Relaxed structures: LaH2Br

In LaH2Br, a fraction x of the Br atoms was replaced by Cl. Every composition used one cell of 16 atoms with 4 of these sites, and the atoms and the lattice relaxed.

LaH2Br (C2/m), relaxed in HSE06+D3 (VASP):
{"group": "C2/m", "cell": {"a": 6.964, "b": 4.022, "c": 10.94, "beta": 102.27}, "sites": [["Br", "4i", 0.218, 0.5, 0.1539], ["H", "4i", 0.0463, 0.5, 0.6396], ["H", "4i", 0.1876, 0, 0.5634], ["La", "4i", 0.1129, 0, 0.3385]]}

LaH2Br (C2/m), relaxed in rev-vdW-DF2 (VASP):
{"group": "C2/m", "cell": {"a": 6.979, "b": 4.029, "c": 10.77, "beta": 102.47}, "sites": [["Br", "4i", 0.2155, 0.5, 0.1464], ["H", "4i", 0.0472, 0.5, 0.6418], ["H", "4i", 0.1883, 0, 0.565], ["La", "4i", 0.1119, 0, 0.3354]]}

LaH2Br (C2/m), relaxed in r2SCAN+D3(BJ) (VASP):
{"group": "C2/m", "cell": {"a": 6.976, "b": 4.028, "c": 10.802, "beta": 102.45}, "sites": [["Br", "4i", 0.2156, 0.5, 0.1477], ["H", "4i", 0.0476, 0.5, 0.6421], ["H", "4i", 0.1882, 0, 0.5643], ["La", "4i", 0.1117, 0, 0.3358]]}

La4H8Br3Cl (Pm), relaxed in rev-vdW-DF2 (VASP):
{"group": "Pm", "cell": {"a": 6.962, "b": 4.021, "c": 10.658, "beta": 102.53}, "sites": [["Br", "1a", 0.7131, 0, 0.144], ["Br", "1b", 0.2168, 0.5, 0.1428], ["Br", "1b", 0.7863, 0.5, 0.8584], ["Cl", "1a", 0.2792, 0, 0.8408], ["H", "1a", 0.1883, 0, 0.5646], ["H", "1a", 0.4529, 0, 0.3586], ["H", "1a", 0.5482, 0, 0.6448], ["H", "1a", 0.8121, 0, 0.4358], ["H", "1b", 0.0471, 0.5, 0.643], ["H", "1b", 0.3121, 0.5, 0.436], ["H", "1b", 0.6889, 0.5, 0.5677], ["H", "1b", 0.953, 0.5, 0.3576], ["La", "1a", 0.1118, 0, 0.334], ["La", "1a", 0.8904, 0, 0.6675], ["La", "1b", 0.3877, 0.5, 0.6685], ["La", "1b", 0.6119, 0.5, 0.3356]]}

La4H8Br3Cl (Pm), relaxed in r2SCAN+D3(BJ) (VASP):
{"group": "Pm", "cell": {"a": 6.959, "b": 4.019, "c": 10.689, "beta": 102.49}, "sites": [["Br", "1a", 0.7136, 0, 0.1453], ["Br", "1b", 0.2171, 0.5, 0.1441], ["Br", "1b", 0.786, 0.5, 0.8572], ["Cl", "1a", 0.2789, 0, 0.8396], ["H", "1a", 0.1879, 0, 0.5639], ["H", "1a", 0.4527, 0, 0.358], ["H", "1a", 0.5484, 0, 0.6452], ["H", "1a", 0.8122, 0, 0.4365], ["H", "1b", 0.0475, 0.5, 0.6437], ["H", "1b", 0.3124, 0.5, 0.4367], ["H", "1b", 0.6888, 0.5, 0.567], ["H", "1b", 0.9528, 0.5, 0.3572], ["La", "1a", 0.1119, 0, 0.3344], ["La", "1a", 0.8902, 0, 0.6671], ["La", "1b", 0.3877, 0.5, 0.6681], ["La", "1b", 0.612, 0.5, 0.336]]}

La4H8Br3Cl (Pm), relaxed in BEEF-vdW (VASP):
{"group": "Pm", "cell": {"a": 7.042, "b": 4.068, "c": 11.085, "beta": 101.85}, "sites": [["Br", "1a", 0.721, 0, 0.1548], ["Br", "1b", 0.2235, 0.5, 0.1536], ["Br", "1b", 0.779, 0.5, 0.8481], ["Cl", "1a", 0.2722, 0, 0.8303], ["H", "1a", 0.1861, 0, 0.5616], ["H", "1a", 0.4557, 0, 0.3606], ["H", "1a", 0.5452, 0, 0.6421], ["H", "1a", 0.8136, 0, 0.439], ["H", "1b", 0.0444, 0.5, 0.6408], ["H", "1b", 0.3142, 0.5, 0.439], ["H", "1b", 0.6869, 0.5, 0.5646], ["H", "1b", 0.9559, 0.5, 0.3601], ["La", "1a", 0.1161, 0, 0.3393], ["La", "1a", 0.8863, 0, 0.6626], ["La", "1b", 0.3839, 0.5, 0.6632], ["La", "1b", 0.6161, 0.5, 0.3404]]}

La2H4BrCl (P2/m), relaxed in rev-vdW-DF2 (VASP):
{"group": "P2/m", "cell": {"a": 6.945, "b": 4.012, "c": 10.499, "beta": 101.88}, "sites": [["Br", "2n", 0.2215, 0.5, 0.137], ["Cl", "2m", 0.275, 0, 0.8434], ["H", "2m", 0.1868, 0, 0.5638], ["H", "2m", 0.4544, 0, 0.3553], ["H", "2n", 0.0445, 0.5, 0.6439], ["H", "2n", 0.3126, 0.5, 0.4331], ["La", "2m", 0.1126, 0, 0.3306], ["La", "2n", 0.3848, 0.5, 0.6685]]}

La2H4BrCl (P2/m), relaxed in r2SCAN+D3(BJ) (VASP):
{"group": "P2/m", "cell": {"a": 6.941, "b": 4.01, "c": 10.526, "beta": 101.81}, "sites": [["Br", "2n", 0.222, 0.5, 0.1381], ["Cl", "2m", 0.2744, 0, 0.8424], ["H", "2m", 0.1865, 0, 0.5631], ["H", "2m", 0.4543, 0, 0.3546], ["H", "2n", 0.0446, 0.5, 0.6447], ["H", "2n", 0.3129, 0.5, 0.4337], ["La", "2m", 0.1128, 0, 0.331], ["La", "2n", 0.3846, 0.5, 0.6682]]}

La2H4BrCl (P2/m), relaxed in BEEF-vdW (VASP):
{"group": "P2/m", "cell": {"a": 7.023, "b": 4.059, "c": 10.892, "beta": 101.21}, "sites": [["Br", "2n", 0.2278, 0.5, 0.1466], ["Cl", "2m", 0.2682, 0, 0.8338], ["H", "2m", 0.1853, 0, 0.5608], ["H", "2m", 0.4568, 0, 0.3571], ["H", "2n", 0.0422, 0.5, 0.6422], ["H", "2n", 0.3145, 0.5, 0.436], ["La", "2m", 0.1161, 0, 0.3352], ["La", "2n", 0.3815, 0.5, 0.664]]}

La4H8BrCl3 (Pm), relaxed in rev-vdW-DF2 (VASP):
{"group": "Pm", "cell": {"a": 6.932, "b": 4.003, "c": 10.364, "beta": 102.83}, "sites": [["Br", "1b", 0.2107, 0.5, 0.1328], ["Cl", "1a", 0.2854, 0, 0.8503], ["Cl", "1a", 0.7181, 0, 0.151], ["Cl", "1b", 0.7808, 0.5, 0.8516], ["H", "1a", 0.1886, 0, 0.5669], ["H", "1a", 0.4512, 0, 0.3536], ["H", "1a", 0.5489, 0, 0.6466], ["H", "1a", 0.8122, 0, 0.437], ["H", "1b", 0.0489, 0.5, 0.6484], ["H", "1b", 0.3117, 0.5, 0.4337], ["H", "1b", 0.6891, 0.5, 0.5668], ["H", "1b", 0.9525, 0.5, 0.3557], ["La", "1a", 0.1088, 0, 0.3299], ["La", "1a", 0.8909, 0, 0.6745], ["La", "1b", 0.3908, 0.5, 0.6726], ["La", "1b", 0.6114, 0.5, 0.3289]]}

La4H8BrCl3 (Pm), relaxed in r2SCAN+D3(BJ) (VASP):
{"group": "Pm", "cell": {"a": 6.928, "b": 4.001, "c": 10.397, "beta": 102.76}, "sites": [["Br", "1b", 0.2114, 0.5, 0.134], ["Cl", "1a", 0.2845, 0, 0.8492], ["Cl", "1a", 0.7188, 0, 0.1522], ["Cl", "1b", 0.7804, 0.5, 0.8503], ["H", "1a", 0.1884, 0, 0.5662], ["H", "1a", 0.4513, 0, 0.3531], ["H", "1a", 0.549, 0, 0.6475], ["H", "1a", 0.8126, 0, 0.4375], ["H", "1b", 0.0489, 0.5, 0.6489], ["H", "1b", 0.3118, 0.5, 0.4343], ["H", "1b", 0.6886, 0.5, 0.566], ["H", "1b", 0.9523, 0.5, 0.355], ["La", "1a", 0.1092, 0, 0.3303], ["La", "1a", 0.8906, 0, 0.6739], ["La", "1b", 0.3905, 0.5, 0.6722], ["La", "1b", 0.6117, 0.5, 0.3294]]}

La4H8BrCl3 (Pm), relaxed in BEEF-vdW (VASP):
{"group": "Pm", "cell": {"a": 7.01, "b": 4.049, "c": 10.76, "beta": 102.76}, "sites": [["Br", "1b", 0.2109, 0.5, 0.142], ["Cl", "1a", 0.2851, 0, 0.8414], ["Cl", "1a", 0.7178, 0, 0.1602], ["Cl", "1b", 0.7813, 0.5, 0.8424], ["H", "1a", 0.1886, 0, 0.564], ["H", "1a", 0.45, 0, 0.3554], ["H", "1a", 0.5503, 0, 0.6453], ["H", "1a", 0.8124, 0, 0.4397], ["H", "1b", 0.0502, 0.5, 0.6465], ["H", "1b", 0.3114, 0.5, 0.4365], ["H", "1b", 0.6885, 0.5, 0.564], ["H", "1b", 0.9509, 0.5, 0.3568], ["La", "1a", 0.1083, 0, 0.3341], ["La", "1a", 0.8919, 0, 0.6699], ["La", "1b", 0.3916, 0.5, 0.6683], ["La", "1b", 0.6109, 0.5, 0.3335]]}

LaH2Cl (C2/m), relaxed in HSE06+D3 (VASP):
{"group": "C2/m", "cell": {"a": 6.902, "b": 3.986, "c": 10.365, "beta": 102.82}, "sites": [["Cl", "4i", 0.2173, 0.5, 0.1514], ["H", "4i", 0.0486, 0.5, 0.6463], ["H", "4i", 0.188, 0, 0.5647], ["La", "4i", 0.1095, 0, 0.3281]]}

LaH2Cl (C2/m), relaxed in rev-vdW-DF2 (VASP):
{"group": "C2/m", "cell": {"a": 6.919, "b": 3.994, "c": 10.187, "beta": 103.05}, "sites": [["Cl", "4i", 0.2151, 0.5, 0.1436], ["H", "4i", 0.0492, 0.5, 0.6487], ["H", "4i", 0.1886, 0, 0.5663], ["La", "4i", 0.1087, 0, 0.3245]]}

LaH2Cl (C2/m), relaxed in r2SCAN+D3(BJ) (VASP):
{"group": "C2/m", "cell": {"a": 6.914, "b": 3.992, "c": 10.217, "beta": 103.01}, "sites": [["Cl", "4i", 0.2152, 0.5, 0.1446], ["H", "4i", 0.0495, 0.5, 0.6495], ["H", "4i", 0.1884, 0, 0.5657], ["La", "4i", 0.1087, 0, 0.325]]}
